Relaxed structures: Cmcm ZrSi2(010) on P3121 GeO2(10-11)

8 cells of ZrSi2(010) on 3 of GeO2(10-11), with [10-1] along [1-10-1]; the film is strained by +0.4% and −3.4% in the plane and +1.3% along its normal. The learned potential PET-MAD placed the film on the substrate, for up to three pairs of terminations. DFT then relaxed up to 6 Å on each side of the interface, with the rest of the substrate held and the rest of the film rigid, and the same atoms of each slab alone.

The interface (54 Ge, 108 O, 64 Si and 32 Zr atoms), relaxed in r2SCAN+rVV10:
258
Lattice="-7.3912 -7.081 0 7.3912 -7.081 0 0 0 48" pbc="T T F"
O 1.524 -12.235 6.933
O -0.94 -5.154 6.933
O 3.988 -5.154 6.933
O -0.445 -10.129 7.642
O -2.909 -3.048 7.642
O 2.019 -3.048 7.642
Ge 0.605 -11.501 8.084
Ge -1.859 -4.419 8.084
Ge 3.069 -4.419 8.084
O -2.608 -8.377 8.229
O 2.32 -8.377 8.229
O -0.144 -1.296 8.229
Ge -1.002 -8.905 8.68
Ge 3.925 -8.905 8.68
Ge 1.462 -1.824 8.68
O -5.106 -7.354 8.778
O -0.179 -7.354 8.778
O 4.749 -7.354 8.778
Ge -3.435 -7.1 9.032
Ge 1.492 -7.1 9.032
Ge 6.42 -7.1 9.032
O -0.537 -12.542 9.089
O -3 -5.461 9.089
O 1.927 -5.461 9.089
O 1.402 -10.815 9.569
O -1.062 -3.733 9.569
O 3.866 -3.734 9.569
O -1.032 -9.365 10.39
O 3.895 -9.365 10.39
O 1.431 -2.284 10.39
O -3.124 -7.446 10.986
O 1.803 -7.446 10.986
O 6.731 -7.446 10.986
Ge 1.156 -11.416 11.162
Ge -1.308 -4.335 11.162
Ge 3.62 -4.335 11.162
O -5.387 -5.863 11.462
O -0.46 -5.863 11.462
O 4.468 -5.863 11.462
Ge -2.12 -8.883 11.624
Ge 2.807 -8.883 11.624
Ge 0.343 -1.802 11.624
O -0.425 -11.698 11.849
O -2.889 -4.617 11.849
O 2.039 -4.617 11.849
Ge -3.773 -6.081 12.05
Ge 1.154 -6.081 12.05
Ge 6.082 -6.081 12.05
O -3.201 -10.109 12.194
O 1.726 -10.109 12.194
O -0.737 -3.028 12.194
O -1.168 -8.378 12.981
O 3.76 -8.378 12.981
O 1.296 -1.297 12.981
O -3.632 -6.617 13.692
O 1.296 -6.617 13.692
O 6.223 -6.617 13.692
O 1.726 -11.968 14.479
O -0.737 -4.887 14.479
O 4.19 -4.887 14.479
Ge -1.364 -8.863 14.654
Ge 3.564 -8.863 14.654
Ge 1.1 -1.782 14.654
O -0.559 -10.393 14.944
O -3.022 -3.312 14.944
O 1.905 -3.312 14.944
Ge -4.664 -6.212 15.039
Ge 0.264 -6.212 15.039
Ge 5.191 -6.212 15.039
O -3.022 -9.112 15.135
O 1.905 -9.112 15.135
O -0.559 -2.031 15.135
Ge 1.1 -10.642 15.425
Ge -1.364 -3.561 15.425
Ge 3.564 -3.561 15.425
O -5.665 -7.537 15.6
O -0.737 -7.537 15.6
O 4.19 -7.537 15.6
O -1.168 -12.887 16.386
O -3.632 -5.806 16.386
O 1.296 -5.806 16.386
O 1.296 -11.127 17.098
O -1.168 -4.046 17.098
O 3.76 -4.046 17.098
O -0.737 -9.396 17.884
O 4.19 -9.396 17.884
O 1.726 -2.315 17.884
Ge -3.827 -6.292 18.059
Ge 1.1 -6.292 18.059
Ge 6.027 -6.292 18.059
O -3.022 -7.822 18.349
O 1.905 -7.822 18.349
O -0.559 -0.74 18.349
Ge 0.264 -10.721 18.445
Ge -2.2 -3.64 18.445
Ge 2.727 -3.64 18.445
O -5.486 -6.54 18.541
O -0.559 -6.54 18.541
O 4.369 -6.54 18.541
Ge -6.291 -8.07 18.83
Ge -1.364 -8.07 18.83
Ge 3.564 -8.07 18.83
O -0.737 -12.047 19.005
O -3.201 -4.966 19.005
O 1.726 -4.966 19.005
O -3.632 -10.316 19.792
O 1.296 -10.316 19.792
O -1.168 -3.235 19.792
O -1.168 -8.555 20.503
O 3.76 -8.555 20.503
O 1.296 -1.474 20.503
O 6.697 -6.834 21.3
O -3.209 -6.814 21.379
O 1.738 -6.803 21.369
Ge 1.106 -10.807 21.468
Ge -1.355 -3.712 21.468
Ge 3.584 -3.721 21.469
O 1.92 -12.318 21.815
O 4.377 -5.261 21.754
O -0.543 -5.223 21.811
O -0.562 -11.06 21.892
Ge 2.728 -8.159 21.864
Ge -2.182 -8.145 21.868
O -3.014 -3.961 21.934
O 1.923 -3.955 21.933
Ge 0.294 -1.084 21.868
Ge -1.349 -12.584 22.213
Ge -3.812 -5.47 22.311
Ge 1.115 -5.465 22.302
O -3.15 -9.495 22.406
O 1.709 -9.472 22.395
O -0.716 -2.402 22.408
O -5.951 -7.864 23.142
O 3.746 -7.847 23.238
O -1.151 -7.685 23.19
O 6.251 -5.99 23.876
O -3.628 -5.811 24.028
O 1.337 -5.84 23.984
O 1.517 -11.316 24.735
O 4.239 -4.253 24.78
Ge 1.212 -1.279 24.808
Ge 3.557 -8.386 24.898
Ge -1.316 -8.163 24.866
O -0.596 -9.722 25.142
O -0.485 -1.412 25.137
Ge 5.192 -5.644 25.204
O 4.483 -9.818 25.262
O -2.982 -8.441 25.332
Ge -4.839 -5.529 25.252
O -0.606 -4.189 25.346
O 2.056 -2.719 25.311
O 1.926 -8.615 25.472
Ge 0.486 -5.53 25.476
O -5.672 -6.973 25.726
O 4.22 -6.992 25.754
O -0.552 -6.909 25.81
Ge 0.961 -10.075 25.882
Ge -3.653 -10.016 25.865
Ge -1.293 -2.707 26.036
O -1.187 -12.389 26.606
O 1.841 -5.356 26.616
O -4.369 -5.032 26.875
Si -1.237 -12.938 28.16
Si -3.225 -10.551 28.228
Si 2.101 -5.844 28.189
Si 0.665 -10.569 28.276
Si -4.708 -5.776 28.337
Si -1.282 -2.05 28.374
Si -6.747 -7.398 28.471
Si 4.207 -7.406 28.466
Si -5.146 -9.086 28.632
Si 2.583 -9.081 28.629
Si -1.283 -9.048 28.57
Si -2.871 -7.185 28.555
Si 0.295 -7.216 28.636
Si -1.29 -5.332 28.618
Si 0.533 -3.671 28.724
Si -3.072 -3.649 28.743
Zr 0.596 -12.476 30.329
Zr 4.213 -5.396 30.272
Zr -3.139 -8.956 30.67
Zr 0.564 -8.964 30.702
Zr 4.275 -8.916 30.816
Zr -3.127 -5.433 30.754
Zr 0.547 -5.429 30.762
Zr 0.539 -1.843 30.801
Si -1.298 -10.757 31.396
Si 2.411 -10.729 31.433
Si -5 -7.165 31.447
Si 2.427 -7.158 31.444
Si 6.097 -7.102 31.415
Si 2.411 -3.649 31.428
Si -1.288 -7.195 31.471
Si -1.293 -3.648 31.453
Si -1.288 -12.487 33.019
Si -4.984 -8.946 33.019
Si -1.288 -8.946 33.019
Si 2.408 -8.946 33.019
Si -4.984 -5.406 33.019
Si -1.288 -5.406 33.019
Si 2.408 -5.406 33.019
Si -1.288 -1.865 33.019
Zr -3.136 -10.716 33.835
Zr 0.559 -10.716 33.835
Zr -6.832 -7.176 33.835
Zr -3.136 -7.176 33.835
Zr 0.559 -7.176 33.835
Zr 4.255 -7.176 33.835
Zr -3.136 -3.635 33.835
Zr 0.559 -3.635 33.835
Si 0.558 -12.487 36.003
Si -1.288 -10.717 35.979
Si 2.408 -10.717 35.979
Si -3.138 -8.947 36.003
Si 0.558 -8.947 36.003
Si 4.253 -8.947 36.003
Si -4.984 -7.177 35.979
Si -1.288 -7.177 35.979
Si 2.408 -7.177 35.979
Si 6.103 -7.177 35.979
Si -3.138 -5.406 36.003
Si 0.558 -5.406 36.003
Si 4.253 -5.406 36.003
Si -1.288 -3.636 35.979
Si 2.408 -3.636 35.979
Si 0.558 -1.866 36.003
Zr -1.289 -12.486 38.118
Zr -4.985 -8.945 38.118
Zr -1.289 -8.945 38.118
Zr 2.406 -8.945 38.118
Zr -4.985 -5.405 38.118
Zr -1.289 -5.405 38.118
Zr 2.406 -5.405 38.118
Zr -1.289 -1.864 38.118
Si -3.138 -10.715 39.049
Si 0.558 -10.715 39.049
Si -6.833 -7.175 39.049
Si -3.138 -7.175 39.049
Si 0.558 -7.175 39.049
Si 4.253 -7.175 39.049
Si -3.138 -3.634 39.049
Si 0.558 -3.634 39.049
Si 0.555 -12.484 40.764
Si -3.14 -8.943 40.764
Si 0.555 -8.943 40.764
Si 4.251 -8.943 40.764
Si -3.14 -5.403 40.764
Si 0.555 -5.403 40.764
Si 4.251 -5.403 40.764
Si 0.555 -1.862 40.764
Zr -1.294 -10.713 41.091
Zr 2.402 -10.713 41.091
Zr -4.99 -7.172 41.091
Zr -1.294 -7.172 41.091
Zr 2.402 -7.172 41.091
Zr 6.097 -7.172 41.091
Zr -1.294 -3.632 41.091
Zr 2.402 -3.632 41.091

The strained slab of Cmcm ZrSi2(010) alone (64 Si and 32 Zr atoms), relaxed in r2SCAN+rVV10:
96
Lattice="-7.3912 -7.081 0 7.3912 -7.081 0 0 0 25.92" pbc="T T F"
Si -3.142 -10.752 6.614
Si 0.554 -10.746 6.613
Si -6.837 -7.216 6.618
Si -3.142 -7.201 6.617
Si 0.554 -7.213 6.612
Si 4.249 -7.204 6.612
Si -3.142 -3.677 6.616
Si 0.554 -3.659 6.616
Si -1.297 -12.52 6.665
Si -4.997 -8.98 6.668
Si -1.292 -8.979 6.664
Si 2.397 -8.979 6.663
Si -4.984 -5.439 6.668
Si -1.302 -5.439 6.666
Si 2.406 -5.439 6.663
Si -1.287 -1.898 6.667
Zr 0.554 -12.52 8.898
Zr -3.143 -8.979 8.898
Zr 0.553 -8.979 8.903
Zr 4.249 -8.98 8.896
Zr -3.142 -5.439 8.908
Zr 0.553 -5.438 8.896
Zr 4.249 -5.439 8.903
Zr 0.553 -1.898 8.908
Si -1.295 -10.749 9.584
Si 2.401 -10.749 9.585
Si -4.99 -7.209 9.585
Si -1.294 -7.209 9.585
Si 2.401 -7.209 9.584
Si 6.096 -7.209 9.585
Si -1.295 -3.668 9.585
Si 2.401 -3.669 9.585
Si -1.294 -12.519 11.19
Si -4.99 -8.978 11.19
Si -1.294 -8.978 11.19
Si 2.401 -8.978 11.19
Si -4.99 -5.438 11.19
Si -1.294 -5.438 11.19
Si 2.401 -5.438 11.19
Si -1.294 -1.897 11.19
Zr -3.143 -10.748 12.007
Zr 0.553 -10.748 12.007
Zr -6.838 -7.208 12.007
Zr -3.143 -7.208 12.007
Zr 0.553 -7.208 12.007
Zr 4.248 -7.208 12.007
Zr -3.143 -3.667 12.007
Zr 0.553 -3.667 12.007
Si 0.551 -12.519 14.175
Si -1.294 -10.749 14.151
Si 2.401 -10.749 14.151
Si -3.144 -8.979 14.175
Si 0.551 -8.979 14.175
Si 4.247 -8.979 14.175
Si -4.99 -7.209 14.151
Si -1.294 -7.209 14.151
Si 2.401 -7.209 14.151
Si 6.097 -7.209 14.151
Si -3.144 -5.438 14.175
Si 0.551 -5.438 14.175
Si 4.247 -5.438 14.175
Si -1.294 -3.668 14.151
Si 2.401 -3.668 14.151
Si 0.551 -1.898 14.175
Zr -1.296 -12.518 16.29
Zr -4.991 -8.977 16.29
Zr -1.296 -8.977 16.29
Zr 2.4 -8.978 16.29
Zr -4.991 -5.437 16.29
Zr -1.296 -5.437 16.29
Zr 2.4 -5.437 16.29
Zr -1.296 -1.897 16.29
Si -3.144 -10.747 17.221
Si 0.552 -10.747 17.221
Si -6.84 -7.207 17.221
Si -3.144 -7.207 17.221
Si 0.552 -7.207 17.221
Si 4.247 -7.207 17.221
Si -3.144 -3.666 17.221
Si 0.551 -3.666 17.221
Si 0.549 -12.516 18.936
Si -3.147 -8.975 18.936
Si 0.549 -8.975 18.936
Si 4.245 -8.975 18.936
Si -3.147 -5.435 18.936
Si 0.549 -5.435 18.936
Si 4.245 -5.435 18.936
Si 0.549 -1.894 18.936
Zr -1.3 -10.745 19.263
Zr 2.395 -10.745 19.263
Zr -4.996 -7.204 19.263
Zr -1.3 -7.204 19.263
Zr 2.395 -7.204 19.263
Zr 6.091 -7.204 19.263
Zr -1.3 -3.664 19.263
Zr 2.395 -3.664 19.263
